Relaxed structures from a DFT study of these cases:
- HfCl4 adsorbed on a full inhibitor layer of methanesulfonic acid (bound by MeSO3H → CH3SO3* + ½ H2; 6.1 per nm²) on bare W(110)
- the reaction HfCl4 → HfCl3* + Cl* at a full inhibitor layer of methanesulfonic acid (bound by MeSO3H → CH3SO3* + ½ H2; 6.1 per nm²) on bare W(110)
- the reaction [CH3O3S]* + HfCl4 → Cl* + [CH3O3S]HfCl3* at a full inhibitor layer of methanesulfonic acid (bound by MeSO3H → CH3SO3* + ½ H2; 6.1 per nm²) on bare W(110)
- HfCl4 adsorbed on a full inhibitor layer of methanesulfonic acid (bound by MeSO3H → CH3SO3* + ½ H2; 6.1 per nm²), less one molecule per cell, on bare W(110)
- the reaction HfCl4 → HfCl3* + Cl* at a full inhibitor layer of methanesulfonic acid (bound by MeSO3H → CH3SO3* + ½ H2; 6.1 per nm²), less one molecule per cell, on bare W(110)
- the reaction [CH3O3S]* + HfCl4 → Cl* + [CH3O3S]HfCl3* at a full inhibitor layer of methanesulfonic acid (bound by MeSO3H → CH3SO3* + ½ H2; 6.1 per nm²), less one molecule per cell, on bare W(110)

They can include metastable forms and reference structures, such as a clean host or a free molecule. Learned potentials proposed many of the starting structures, and made any amorphous part.

A slab (C9Cl4H27HfO27S9W84), relaxed in r2SCAN+rVV10 with the first 42 atoms held:
161
Lattice="12.9382 0 0 -5.9863 11.47 0 0 0 30" pbc="T T F"
W 3.862 0.273 6
W 11.586 0.819 6
W 6.373 1.365 6
W 1.159 1.912 6
W 8.883 2.458 6
W 3.669 3.004 6
W -1.545 3.55 6
W 6.179 4.096 6
W 0.965 4.643 6
W 8.69 5.189 6
W 3.476 5.735 6
W -1.738 6.281 6
W 5.986 6.827 6
W 0.772 7.374 6
W 8.497 7.92 6
W 3.283 8.466 6
W -1.931 9.012 6
W 5.793 9.558 6
W 0.579 10.104 6
W -4.635 10.651 6
W 3.09 11.197 6
W 0 0 8.235
W 7.724 0.546 8.235
W 2.51 1.092 8.235
W 10.235 1.639 8.235
W 5.021 2.185 8.235
W -0.193 2.731 8.235
W 7.531 3.277 8.235
W 2.317 3.823 8.235
W 10.042 4.37 8.235
W 4.828 4.916 8.235
W -0.386 5.462 8.235
W 7.338 6.008 8.235
W 2.124 6.554 8.235
W -3.09 7.101 8.235
W 4.635 7.647 8.235
W -0.579 8.193 8.235
W 7.145 8.739 8.235
W 1.931 9.285 8.235
W -3.283 9.832 8.235
W 4.441 10.378 8.235
W -0.772 10.924 8.235
W 3.664 2.994 10.442
W 3.47 5.734 10.446
W 3.856 0.277 10.482
W 11.59 0.816 10.461
W 6.37 1.365 10.466
W 1.166 1.91 10.479
W 8.88 2.469 10.457
W -1.545 3.558 10.473
W 6.187 4.088 10.455
W 0.956 4.647 10.468
W 8.702 5.192 10.474
W -1.739 6.29 10.488
W 5.989 6.826 10.459
W 0.761 7.386 10.482
W 8.505 7.919 10.475
W 3.276 8.468 10.459
W -1.925 9.013 10.486
W 5.789 9.556 10.451
W 0.569 10.093 10.48
W -4.626 10.655 10.459
W 3.095 11.185 10.453
W 7.725 0.572 12.602
W 10.256 1.6 12.606
W 5.042 2.175 12.649
W 2.291 3.818 12.635
W 4.804 4.861 12.59
W 7.305 6.014 12.635
W 2.155 6.592 12.617
W 4.669 7.626 12.635
W 7.149 8.748 12.627
W 6.939 11.467 12.634
W 2.501 1.128 12.733
W -0.189 2.741 12.656
W 7.566 3.311 12.671
W 10.061 4.377 12.715
W -0.369 5.443 12.68
W -3.137 7.116 12.686
W 1.929 9.288 12.703
W -3.276 9.893 12.656
W 4.433 10.319 12.672
W -0.791 10.894 12.679
W -0.591 8.196 12.788
O 7.522 0.771 14.681
O 10.507 1.333 14.667
O 2.11 4.011 14.735
O 4.807 4.903 14.74
O 12.669 0.103 14.76
O 5.401 2.041 14.757
O 0.019 5.313 14.842
O 6.959 6.073 14.835
O 2.179 6.445 14.78
O 4.866 7.349 14.805
O 7.325 8.743 14.781
O 2.029 9.466 14.82
O -3.427 9.832 14.841
O 4.361 10.071 14.818
O -0.598 11.092 14.842
O -0.342 2.535 14.874
O 7.696 3.502 14.866
O 10.017 4.19 14.872
O -3.523 7.395 14.889
O -0.649 8.112 14.883
O 2.316 1.339 15.106
S 6.142 0.841 15.212
S 11.887 1.286 15.213
S 1.448 5.239 15.225
S 5.532 6.095 15.206
S -4.21 8.657 15.254
S 8.899 3.68 15.725
S 3.16 9.895 15.696
H 8.432 5.89 16.425
H 3.255 7.653 16.391
S -0.578 8.157 16.387
S 2.693 1.699 16.481
O 9.198 2.544 16.546
O 2.892 11.026 16.535
O 3.679 2.734 16.628
H -1.017 5.814 16.618
H -2.028 11.199 16.551
H -2.468 6.804 16.677
C 3.51 8.601 16.841
C 6.324 0.955 16.949
C 11.657 1.061 16.917
C 8.614 4.946 16.916
O 0.781 8.048 16.864
O -1.315 9.281 16.921
H 10.757 0.454 17.008
C 1.571 5.148 16.955
C 5.438 5.965 16.956
C -1.439 6.735 16.998
C -4.359 8.684 17.002
H 7.31 1.388 17.109
H 4.569 8.684 17.075
C 3.254 0.217 17.211
H 2.555 4.732 17.171
H 5.721 4.944 17.201
H 4.405 6.129 17.247
H 12.538 0.569 17.311
H 5.524 1.59 17.321
O 1.472 2.034 17.336
H 0.808 4.449 17.285
H 8.151 7.736 17.317
H 7.906 9.501 17.255
H -3.6 11.053 17.333
H 0.295 11.413 17.349
H 11.488 2.031 17.373
H 1.405 6.144 17.36
H 6.089 6.697 17.427
H -3.366 8.834 17.426
H 7.783 4.622 17.537
H 9.519 4.963 17.521
H 2.89 8.801 17.709
H -1.355 6.794 18.083
H 3.689 0.436 18.185
Cl -0.668 3.675 19.099
Hf 1.132 2.19 19.505
Cl -5.209 11.311 19.498
Cl 3.281 3.11 19.683
Cl 0.795 2.271 21.824

A slab (C9Cl4H27HfO27S9W84), relaxed in r2SCAN+rVV10 with the first 42 atoms held:
161
Lattice="12.9382 0 0 -5.9863 11.47 0 0 0 30" pbc="T T F"
W 3.862 0.273 6
W 11.586 0.819 6
W 6.373 1.365 6
W 1.159 1.912 6
W 8.883 2.458 6
W 3.669 3.004 6
W -1.545 3.55 6
W 6.179 4.096 6
W 0.965 4.643 6
W 8.69 5.189 6
W 3.476 5.735 6
W -1.738 6.281 6
W 5.986 6.827 6
W 0.772 7.374 6
W 8.497 7.92 6
W 3.283 8.466 6
W -1.931 9.012 6
W 5.793 9.558 6
W 0.579 10.104 6
W -4.635 10.651 6
W 3.09 11.197 6
W 0 0 8.235
W 7.724 0.546 8.235
W 2.51 1.092 8.235
W 10.235 1.639 8.235
W 5.021 2.185 8.235
W -0.193 2.731 8.235
W 7.531 3.277 8.235
W 2.317 3.823 8.235
W 10.042 4.37 8.235
W 4.828 4.916 8.235
W -0.386 5.462 8.235
W 7.338 6.008 8.235
W 2.124 6.554 8.235
W -3.09 7.101 8.235
W 4.635 7.647 8.235
W -0.579 8.193 8.235
W 7.145 8.739 8.235
W 1.931 9.285 8.235
W -3.283 9.832 8.235
W 4.441 10.378 8.235
W -0.772 10.924 8.235
W 3.676 3.013 10.427
W -4.641 10.635 10.434
W 3.86 0.277 10.457
W 11.583 0.813 10.469
W 6.375 1.37 10.475
W 1.164 1.913 10.455
W 8.882 2.464 10.47
W -1.543 3.556 10.478
W 6.189 4.089 10.461
W 0.961 4.651 10.473
W 8.703 5.188 10.482
W 3.469 5.737 10.453
W -1.739 6.29 10.495
W 5.989 6.827 10.462
W 0.763 7.384 10.488
W 8.506 7.913 10.476
W 3.274 8.472 10.467
W -1.924 9.006 10.48
W 5.786 9.556 10.452
W 0.57 10.095 10.484
W 3.092 11.191 10.464
W 7.71 0.591 12.639
W 2.513 1.108 12.551
W 10.262 1.587 12.642
W -0.165 2.733 12.646
W 4.803 4.862 12.603
W 7.306 6.021 12.643
W 2.156 6.585 12.637
W 4.668 7.628 12.642
W 7.149 8.749 12.633
W -3.287 9.885 12.632
W 6.953 11.46 12.63
W 5.024 2.191 12.662
W 7.554 3.311 12.693
W 2.306 3.803 12.652
W 10.067 4.37 12.722
W -0.36 5.442 12.689
W -3.139 7.122 12.701
W 1.924 9.296 12.712
W 4.44 10.326 12.689
W -0.81 10.904 12.661
W -0.594 8.197 12.807
O 7.401 0.788 14.715
O 10.601 1.336 14.727
O 12.774 0.135 14.779
O 5.257 2.031 14.819
O -0.249 2.56 14.834
O 7.666 3.534 14.848
O 2.126 3.967 14.78
O 4.817 4.915 14.758
O 0.018 5.284 14.828
O 6.958 6.1 14.841
O 2.176 6.403 14.797
O 4.856 7.358 14.806
O 7.327 8.781 14.779
O 2.047 9.512 14.813
O -3.436 9.903 14.806
O 4.392 10.065 14.8
O -0.704 11.079 14.799
O 10.005 4.161 14.861
O -3.513 7.466 14.931
O -0.686 8.164 14.868
S 6.014 0.818 15.236
S 11.99 1.32 15.235
S 5.534 6.113 15.224
S 1.439 5.199 15.252
S -4.207 8.732 15.262
S 8.876 3.671 15.719
S 3.183 9.945 15.69
H 8.493 5.899 16.428
H 3.232 7.708 16.408
S -0.617 8.263 16.385
O 9.137 2.511 16.511
H -1.187 5.947 16.452
O 2.95 11.106 16.487
O 0.748 8.175 16.839
C 8.64 4.943 16.913
C 3.496 8.658 16.851
O -1.361 9.404 16.873
C 6.162 0.833 16.97
C 11.906 1.213 16.961
C 1.482 5.155 16.984
C 5.442 6.003 16.974
C -1.445 6.833 17.023
H -2.512 6.995 16.971
C -4.355 8.873 17.003
H 4.553 8.726 17.103
H 11.329 0.32 17.195
H 7.1 1.344 17.186
H 5.736 4.99 17.242
H -5.002 9.731 17.182
H -0.017 1.173 17.349
H 11.384 2.092 17.335
H 0.701 4.476 17.321
H 2.45 4.759 17.283
H 1.311 6.167 17.346
H 4.407 6.162 17.267
H 0.216 11.263 17.292
H 5.307 1.365 17.382
H 6.086 6.749 17.432
H 8.128 7.964 17.39
H -3.357 9.035 17.408
H 7.804 4.646 17.541
H 9.55 4.917 17.513
H 3.122 0.167 17.605
H 2.869 8.873 17.71
H -1.119 6.738 18.059
O 1.586 2.501 18.328
O 4.035 2.744 18.42
C 3.037 0.346 18.678
S 2.874 2.08 18.945
H -3.837 11.346 19.101
H 3.937 0.005 19.187
Cl -1.32 3.886 19.178
Cl -0.186 0.746 20.212
Cl 1.673 5.208 20.162
O 2.645 2.254 20.412
Hf 0.598 3.05 20.376
Cl 0.14 3.24 22.641

A slab (C9H27O27S9W84), relaxed in r2SCAN+rVV10 with the first 42 atoms held:
156
Lattice="12.9382 0 0 -5.9863 11.47 0 0 0 25" pbc="T T F"
W 3.862 0.273 6
W 11.586 0.819 6
W 6.373 1.365 6
W 1.159 1.912 6
W 8.883 2.458 6
W 3.669 3.004 6
W -1.545 3.55 6
W 6.179 4.096 6
W 0.965 4.643 6
W 8.69 5.189 6
W 3.476 5.735 6
W -1.738 6.281 6
W 5.986 6.827 6
W 0.772 7.374 6
W 8.497 7.92 6
W 3.283 8.466 6
W -1.931 9.012 6
W 5.793 9.558 6
W 0.579 10.104 6
W -4.635 10.651 6
W 3.09 11.197 6
W 0 0 8.235
W 7.724 0.546 8.235
W 2.51 1.092 8.235
W 10.235 1.639 8.235
W 5.021 2.185 8.235
W -0.193 2.731 8.235
W 7.531 3.277 8.235
W 2.317 3.823 8.235
W 10.042 4.37 8.235
W 4.828 4.916 8.235
W -0.386 5.462 8.235
W 7.338 6.008 8.235
W 2.124 6.554 8.235
W -3.09 7.101 8.235
W 4.635 7.647 8.235
W -0.579 8.193 8.235
W 7.145 8.739 8.235
W 1.931 9.285 8.235
W -3.283 9.832 8.235
W 4.441 10.378 8.235
W -0.772 10.924 8.235
W 3.661 2.988 10.444
W 3.468 5.735 10.446
W 3.859 0.275 10.476
W 11.59 0.817 10.466
W 6.372 1.362 10.465
W 1.165 1.909 10.472
W 8.88 2.465 10.458
W -1.549 3.559 10.472
W 6.186 4.088 10.452
W 0.954 4.647 10.466
W 8.7 5.192 10.473
W -1.74 6.289 10.485
W 5.989 6.827 10.458
W 0.762 7.385 10.486
W 8.505 7.921 10.473
W 3.277 8.469 10.463
W -1.924 9.013 10.485
W 5.791 9.559 10.454
W 0.575 10.091 10.479
W -4.623 10.662 10.465
W 3.096 11.185 10.456
W 12.933 0.005 12.644
W 7.723 0.569 12.612
W 10.252 1.594 12.615
W 5.051 2.176 12.639
W -0.197 2.746 12.644
W 2.286 3.822 12.624
W 4.801 4.861 12.586
W 7.302 6.013 12.629
W 2.151 6.59 12.626
W 4.667 7.626 12.632
W 7.149 8.752 12.625
W 7.563 3.307 12.667
W 10.054 4.376 12.709
W -0.373 5.447 12.679
W -3.136 7.115 12.679
W 1.934 9.288 12.707
W -3.272 9.892 12.653
W 4.44 10.323 12.677
W -0.788 10.891 12.669
W 2.517 1.129 12.779
W -0.59 8.195 12.779
O 7.494 0.747 14.698
O 10.512 1.333 14.695
O 2.112 4 14.728
O 4.8 4.9 14.739
O 12.698 0.153 14.81
O 5.397 2.044 14.751
O -0.374 2.588 14.81
O 0.008 5.296 14.849
O 6.953 6.071 14.832
O 2.166 6.426 14.811
O 4.859 7.351 14.807
O 7.323 8.737 14.787
O 2.038 9.484 14.836
O -3.422 9.818 14.845
O 4.377 10.074 14.826
O -0.647 11.089 14.826
O 2.582 1.301 14.885
O 7.682 3.495 14.866
O 10.008 4.173 14.882
O -3.524 7.38 14.884
O -0.644 8.131 14.905
S 6.105 0.826 15.206
S 11.899 1.337 15.223
S 1.435 5.213 15.233
S 5.525 6.094 15.196
S -4.209 8.643 15.244
S 8.88 3.676 15.725
S 3.176 9.909 15.703
S 2.606 1.721 16.339
H 8.413 5.895 16.385
H 3.241 7.662 16.386
S -0.577 8.171 16.401
O 9.163 2.553 16.571
H -1.035 5.833 16.593
O 2.923 11.038 16.552
O 3.675 2.643 16.663
H -2.481 6.824 16.675
H -2.241 11.136 16.74
O 1.307 2.144 16.815
C 3.512 8.603 16.842
C 6.248 0.897 16.946
C 8.593 4.961 16.897
C 5.432 5.964 16.947
O 0.773 8.041 16.9
C 11.685 1.213 16.959
C 1.54 5.096 16.973
C -1.453 6.747 16.996
C -4.353 8.647 16.999
O -1.307 9.296 16.951
H 10.763 0.647 17.088
H 7.199 1.389 17.146
H 4.574 8.668 17.071
H -3.973 11.109 17.112
C 2.926 0.218 17.187
H 2.541 4.718 17.181
H 5.699 4.938 17.189
H 4.401 6.147 17.236
H 5.392 1.459 17.312
H 0.83 4.334 17.285
H 8.239 7.662 17.305
H 7.841 9.398 17.255
H 0.276 11.338 17.303
H -0.371 0.744 17.374
H 11.567 2.219 17.35
H 1.34 6.084 17.381
H 6.095 6.686 17.416
H -3.374 8.874 17.419
H 7.758 4.65 17.518
H 9.496 4.993 17.501
H 2.895 8.805 17.711
H -1.37 6.79 18.082
H 3.128 0.472 18.227

A slab (C9Cl4H27HfO27S9W84), relaxed in r2SCAN+rVV10 with the first 42 atoms held:
161
Lattice="12.9382 0 0 -5.9863 11.47 0 0 0 30" pbc="T T F"
W 3.862 0.273 6
W 11.586 0.819 6
W 6.373 1.365 6
W 1.159 1.912 6
W 8.883 2.458 6
W 3.669 3.004 6
W -1.545 3.55 6
W 6.179 4.096 6
W 0.965 4.643 6
W 8.69 5.189 6
W 3.476 5.735 6
W -1.738 6.281 6
W 5.986 6.827 6
W 0.772 7.374 6
W 8.497 7.92 6
W 3.283 8.466 6
W -1.931 9.012 6
W 5.793 9.558 6
W 0.579 10.104 6
W -4.635 10.651 6
W 3.09 11.197 6
W 0 0 8.235
W 7.724 0.546 8.235
W 2.51 1.092 8.235
W 10.235 1.639 8.235
W 5.021 2.185 8.235
W -0.193 2.731 8.235
W 7.531 3.277 8.235
W 2.317 3.823 8.235
W 10.042 4.37 8.235
W 4.828 4.916 8.235
W -0.386 5.462 8.235
W 7.338 6.008 8.235
W 2.124 6.554 8.235
W -3.09 7.101 8.235
W 4.635 7.647 8.235
W -0.579 8.193 8.235
W 7.145 8.739 8.235
W 1.931 9.285 8.235
W -3.283 9.832 8.235
W 4.441 10.378 8.235
W -0.772 10.924 8.235
W 3.661 2.989 10.446
W 3.864 0.272 10.46
W 11.585 0.817 10.467
W 6.374 1.365 10.47
W 1.159 1.913 10.458
W 8.88 2.466 10.467
W -1.551 3.559 10.475
W 6.186 4.09 10.458
W 0.956 4.647 10.469
W 8.7 5.19 10.475
W 3.469 5.736 10.45
W -1.739 6.286 10.488
W 5.988 6.827 10.457
W 0.764 7.384 10.488
W 8.506 7.917 10.473
W 3.277 8.471 10.464
W -1.919 9.008 10.48
W 5.789 9.558 10.452
W 0.579 10.093 10.48
W -4.625 10.66 10.456
W 3.094 11.19 10.463
W 12.925 0 12.631
W 7.716 0.581 12.631
W 10.253 1.6 12.632
W 5.04 2.183 12.641
W -0.186 2.74 12.636
W 2.292 3.815 12.632
W 4.8 4.868 12.595
W 7.303 6.017 12.631
W 2.151 6.591 12.631
W 4.666 7.631 12.631
W 7.15 8.75 12.623
W -3.265 9.874 12.634
W 2.514 1.107 12.747
W 7.558 3.311 12.678
W 10.056 4.377 12.718
W -0.368 5.444 12.682
W -3.133 7.105 12.683
W 1.932 9.294 12.712
W 4.434 10.331 12.681
W -0.786 10.898 12.656
W -0.585 8.194 12.767
O 7.447 0.78 14.734
O 10.539 1.376 14.742
O 12.668 0.116 14.787
O 5.341 2.069 14.79
O -0.287 2.567 14.832
O 2.134 3.994 14.757
O 4.804 4.925 14.769
O 6.959 6.095 14.827
O 2.165 6.43 14.84
O 4.862 7.378 14.801
O 7.341 8.762 14.78
O 2.029 9.512 14.847
O -3.367 9.788 14.787
O 4.369 10.093 14.825
O -0.673 11.091 14.803
O 7.681 3.517 14.89
O 10.009 4.189 14.896
O 0.01 5.285 14.86
O -3.537 7.37 14.921
O -0.647 8.159 14.917
Cl 2.527 1.156 15.085
S 6.047 0.834 15.206
S 11.939 1.333 15.213
S 1.439 5.207 15.232
S 5.534 6.128 15.197
S -4.19 8.662 15.236
S 8.881 3.7 15.745
S 3.171 9.941 15.708
H 8.409 5.932 16.421
H 3.244 7.691 16.389
S -0.58 8.212 16.404
H -1.165 5.905 16.491
O 9.167 2.582 16.6
O 2.932 11.074 16.554
H -2.533 6.956 16.834
C 3.509 8.634 16.846
C 6.122 0.875 16.948
C 8.6 4.992 16.919
O 0.762 8.047 16.919
O -1.279 9.37 16.943
C 11.885 1.26 16.956
C 1.509 5.048 16.977
C 5.468 6.041 16.951
C -1.479 6.805 17.011
C -4.32 8.837 16.978
H 4.57 8.704 17.08
H -4.898 9.745 17.141
H 11.238 0.423 17.216
H 6.895 1.598 17.21
H 0.833 4.238 17.247
H 2.532 4.765 17.22
H 5.791 5.041 17.222
H -0.032 1.121 17.307
H 5.134 1.168 17.3
H 11.433 2.183 17.309
H 4.437 6.192 17.256
H 0.416 11.347 17.277
H 1.225 5.999 17.424
H 6.109 6.802 17.389
H 8.107 7.968 17.388
H -3.311 8.947 17.371
H 9.514 5.026 17.509
H 7.782 4.672 17.558
H 2.889 8.83 17.714
H -1.263 6.753 18.079
H -1.832 10.515 18.495
O 3.236 1.809 18.896
O 1.506 0.024 19.017
C -2.002 10.835 19.528
S 2.707 0.558 19.557
Cl 5.288 3.96 19.807
H -1.1 11.272 19.953
H -2.343 9.993 20.131
Cl 1.578 4.5 20.399
Hf 3.333 3.031 20.689
O 2.603 1.05 20.992
Cl 3.867 3.09 22.947

A slab (C9Cl4H27HfO27S9W84), relaxed in r2SCAN+rVV10 with the first 42 atoms held:
161
Lattice="12.9382 0 0 -5.9863 11.47 0 0 0 30" pbc="T T F"
W 3.862 0.273 6
W 11.586 0.819 6
W 6.373 1.365 6
W 1.159 1.912 6
W 8.883 2.458 6
W 3.669 3.004 6
W -1.545 3.55 6
W 6.179 4.096 6
W 0.965 4.643 6
W 8.69 5.189 6
W 3.476 5.735 6
W -1.738 6.281 6
W 5.986 6.827 6
W 0.772 7.374 6
W 8.497 7.92 6
W 3.283 8.466 6
W -1.931 9.012 6
W 5.793 9.558 6
W 0.579 10.104 6
W -4.635 10.651 6
W 3.09 11.197 6
W 0 0 8.235
W 7.724 0.546 8.235
W 2.51 1.092 8.235
W 10.235 1.639 8.235
W 5.021 2.185 8.235
W -0.193 2.731 8.235
W 7.531 3.277 8.235
W 2.317 3.823 8.235
W 10.042 4.37 8.235
W 4.828 4.916 8.235
W -0.386 5.462 8.235
W 7.338 6.008 8.235
W 2.124 6.554 8.235
W -3.09 7.101 8.235
W 4.635 7.647 8.235
W -0.579 8.193 8.235
W 7.145 8.739 8.235
W 1.931 9.285 8.235
W -3.283 9.832 8.235
W 4.441 10.378 8.235
W -0.772 10.924 8.235
W 3.661 2.991 10.447
W 3.864 0.272 10.463
W 11.586 0.817 10.466
W 6.373 1.366 10.468
W 1.16 1.913 10.46
W 8.88 2.466 10.463
W -1.549 3.56 10.475
W 6.186 4.09 10.457
W 0.956 4.647 10.472
W 8.7 5.191 10.475
W 3.468 5.735 10.452
W -1.739 6.288 10.488
W 5.988 6.827 10.458
W 0.763 7.384 10.489
W 8.505 7.918 10.473
W 3.276 8.469 10.465
W -1.92 9.009 10.482
W 5.789 9.558 10.452
W 0.578 10.092 10.481
W -4.625 10.659 10.457
W 3.096 11.188 10.458
W 12.925 0 12.632
W 7.721 0.577 12.62
W 10.252 1.599 12.625
W 5.043 2.183 12.642
W -0.185 2.741 12.638
W 2.292 3.818 12.639
W 4.801 4.865 12.597
W 7.303 6.015 12.63
W 2.147 6.591 12.635
W 4.664 7.627 12.633
W 7.149 8.75 12.623
W -3.268 9.876 12.637
W 2.515 1.109 12.738
W 7.559 3.31 12.675
W 10.056 4.376 12.714
W -0.371 5.448 12.685
W -3.133 7.106 12.682
W 1.933 9.291 12.71
W 4.436 10.329 12.677
W -0.787 10.901 12.66
W -0.589 8.199 12.779
O 7.473 0.776 14.706
O 10.526 1.371 14.727
O 12.66 0.115 14.787
O 5.365 2.069 14.79
O -0.301 2.564 14.836
O 2.124 4.004 14.768
O 4.807 4.913 14.769
O 6.96 6.088 14.829
O 2.156 6.437 14.839
O 4.862 7.365 14.808
O 7.337 8.757 14.782
O 2.032 9.509 14.841
O -3.377 9.793 14.797
O 4.375 10.081 14.821
O -0.653 11.097 14.81
O 7.686 3.515 14.884
O 10.018 4.176 14.886
O 0.001 5.292 14.861
O -3.535 7.371 14.917
O -0.674 8.197 14.925
Cl 2.526 1.174 15.097
S 6.079 0.837 15.201
S 11.922 1.33 15.21
S 1.429 5.217 15.242
S 5.536 6.115 15.202
S -4.194 8.657 15.233
S 8.886 3.702 15.739
S 3.175 9.931 15.704
H 8.457 5.943 16.386
H 3.24 7.682 16.387
S -0.599 8.254 16.419
H -1.169 5.943 16.49
O 2.942 11.068 16.547
O 9.164 2.586 16.599
C 3.503 8.624 16.845
C 6.223 0.891 16.94
C 11.836 1.245 16.948
C 8.62 5.006 16.899
H -2.537 6.981 16.867
O 0.752 8.094 16.914
C 1.494 5.08 16.987
C 5.464 6.02 16.956
C -1.48 6.835 17.025
C -4.327 8.816 16.979
O -1.299 9.404 16.969
H 4.563 8.692 17.086
H -4.963 9.687 17.136
H 11.172 0.414 17.185
H 7.167 1.392 17.151
H 2.518 4.81 17.239
H 5.786 5.017 17.226
H -0.09 1.109 17.318
H 5.37 1.452 17.31
H 11.392 2.171 17.302
H 0.829 4.265 17.27
H 4.431 6.173 17.255
H 0.251 11.33 17.292
H 3.107 0.211 17.376
H 1.202 6.038 17.415
H 6.102 6.779 17.401
H 8.146 7.921 17.386
H -3.321 8.975 17.369
H 7.788 4.71 17.531
H 9.528 5.023 17.498
H 2.877 8.823 17.709
H -1.249 6.775 18.088
C 3.21 0.223 18.467
O 3.772 2.818 18.485
O 1.412 2.098 18.734
H -1.757 11.453 18.759
H -3.481 11.006 18.933
S 2.776 1.822 19.025
Cl 6.748 3.178 19.664
Cl 3.859 5.628 20.183
Hf 4.573 3.437 20.43
O 3.12 1.894 20.511
Cl 4.846 3.209 22.723

A slab (C9H27O27S9W84), relaxed in r2SCAN+rVV10 with the first 42 atoms held:
156
Lattice="12.9382 0 0 -5.9863 11.47 0 0 0 25" pbc="T T F"
W 3.862 0.273 6
W 11.586 0.819 6
W 6.373 1.365 6
W 1.159 1.912 6
W 8.883 2.458 6
W 3.669 3.004 6
W -1.545 3.55 6
W 6.179 4.096 6
W 0.965 4.643 6
W 8.69 5.189 6
W 3.476 5.735 6
W -1.738 6.281 6
W 5.986 6.827 6
W 0.772 7.374 6
W 8.497 7.92 6
W 3.283 8.466 6
W -1.931 9.012 6
W 5.793 9.558 6
W 0.579 10.104 6
W -4.635 10.651 6
W 3.09 11.197 6
W 0 0 8.235
W 7.724 0.546 8.235
W 2.51 1.092 8.235
W 10.235 1.639 8.235
W 5.021 2.185 8.235
W -0.193 2.731 8.235
W 7.531 3.277 8.235
W 2.317 3.823 8.235
W 10.042 4.37 8.235
W 4.828 4.916 8.235
W -0.386 5.462 8.235
W 7.338 6.008 8.235
W 2.124 6.554 8.235
W -3.09 7.101 8.235
W 4.635 7.647 8.235
W -0.579 8.193 8.235
W 7.145 8.739 8.235
W 1.931 9.285 8.235
W -3.283 9.832 8.235
W 4.441 10.378 8.235
W -0.772 10.924 8.235
W 3.676 3.012 10.423
W -4.643 10.636 10.431
W 3.86 0.277 10.456
W 11.58 0.814 10.47
W 6.376 1.369 10.475
W 1.163 1.912 10.455
W 8.88 2.464 10.471
W -1.545 3.557 10.48
W 6.189 4.09 10.459
W 0.959 4.651 10.473
W 8.704 5.19 10.482
W 3.468 5.738 10.453
W -1.737 6.289 10.496
W 5.99 6.829 10.462
W 0.765 7.381 10.492
W 8.506 7.914 10.477
W 3.274 8.472 10.47
W -1.921 9.003 10.475
W 5.786 9.557 10.454
W 0.573 10.094 10.485
W 3.091 11.192 10.468
W 2.51 1.105 12.556
W 10.255 1.59 12.647
W -0.169 2.734 12.643
W 2.309 3.8 12.641
W 4.804 4.863 12.597
W 7.308 6.027 12.642
W 2.159 6.579 12.647
W 4.669 7.631 12.64
W 7.151 8.755 12.64
W -3.282 9.881 12.618
W 6.946 11.462 12.632
W 7.704 0.593 12.652
W 5.021 2.192 12.654
W 7.552 3.31 12.688
W 10.066 4.377 12.72
W -0.354 5.44 12.697
W -3.136 7.123 12.706
W 1.924 9.294 12.714
W 4.435 10.331 12.691
W -0.809 10.903 12.656
W -0.587 8.189 12.798
O 7.362 0.788 14.735
O 10.595 1.362 14.734
O 4.819 4.916 14.747
O 12.751 0.136 14.778
O 5.224 2.036 14.784
O -0.244 2.566 14.823
O 2.141 3.925 14.752
O 0.041 5.255 14.849
O 6.96 6.108 14.837
O 2.201 6.356 14.827
O 4.859 7.365 14.806
O 7.351 8.82 14.792
O 2.033 9.519 14.829
O -3.394 9.927 14.755
O 4.377 10.086 14.808
O -0.739 11.077 14.784
O 7.661 3.529 14.859
O 10 4.171 14.874
O -0.661 8.15 14.872
O -3.507 7.5 14.951
S 5.963 0.822 15.231
S 11.991 1.332 15.232
S 5.533 6.116 15.212
S 1.465 5.146 15.26
S -4.176 8.786 15.261
S 8.866 3.689 15.725
S 3.172 9.957 15.696
H -1.278 5.912 16.378
H 8.474 5.937 16.403
H 3.238 7.716 16.395
S -0.562 8.187 16.381
O 2.934 11.11 16.507
O 9.135 2.553 16.552
O 0.795 7.973 16.824
C 3.501 8.663 16.846
C 8.61 4.984 16.897
H -2.535 7.024 16.947
O -1.213 9.357 16.926
O 2.157 0.836 17.045
C 6.038 0.862 16.964
C 11.909 1.254 16.961
C 1.537 4.994 16.99
C 5.432 5.994 16.96
C -1.481 6.791 16.982
C -4.27 9.038 16.988
H 4.559 8.735 17.089
H -4.722 10.025 17.104
H 11.242 0.425 17.197
H 6.96 1.388 17.213
H 2.535 4.623 17.234
H 5.683 4.966 17.216
H 4.4 6.186 17.242
H -0.009 1.13 17.328
H 5.144 1.391 17.309
H 11.466 2.185 17.306
H 0.84 4.21 17.288
H 0.085 11.295 17.298
H 1.301 5.963 17.424
H 6.101 6.713 17.426
H 8.068 8.248 17.435
H -3.249 9.073 17.368
H 7.763 4.697 17.513
H 9.511 4.972 17.508
H 2.874 8.867 17.707
O 3.602 2.66 17.822
H -1.152 6.654 18.012
S 2.495 1.75 18.14
O 1.327 2.438 18.69
H 3.925 0.1 19.071
C 3.101 0.701 19.452
H 2.286 0.055 19.775
H 3.43 1.328 20.279
